Relaxed surfaces of TlSmS2 (R-3m)

Miller indices refer to the conventional cell with roughly a = 4.1 Å, c = 22.4 Å. A slab's termination, or an adsorbate's site, needn't be the most stable one. Unless it was free, the lattice is the bulk crystal's, which may come from another functional.

A (0001) slab (8 S, 4 Sm and 4 Tl atoms), relaxed in r2SCAN+rVV10:
16
Lattice="4.0812 0 0 0 7.0689 0 0 0 30.344" pbc="T T F"
Tl 0 0.117 8.101
S 2.041 5.947 9.885
S 0 2.298 9.974
Sm 0 4.686 11.394
Sm 2.041 1.184 11.499
S 2.041 3.58 12.942
S 0 7.009 12.995
Tl 2.041 5.875 15.119
Tl 0 2.372 15.225
S 2.041 1.238 17.349
S 0 4.667 17.402
Sm 0 7.063 18.845
Sm 2.041 3.561 18.95
S 2.041 5.949 20.37
S 0 2.3 20.459
Tl 2.041 1.062 22.243

A (0001) slab (4 S, 2 Sm and 2 Tl atoms), relaxed in r2SCAN+rVV10 with the first 3 atoms held:
8
Lattice="4.0812 0 0 -2.0406 3.5344 0 0 0 28.1456" pbc="T T F"
Sm 2.041 1.178 11.451
S 0 0 12.974
Tl 0 2.356 15.172
Tl 0 0 7.869
S 0 2.356 9.79
S 2.041 1.178 16.992
Sm 0 0 18.735
S 0 2.356 20.021
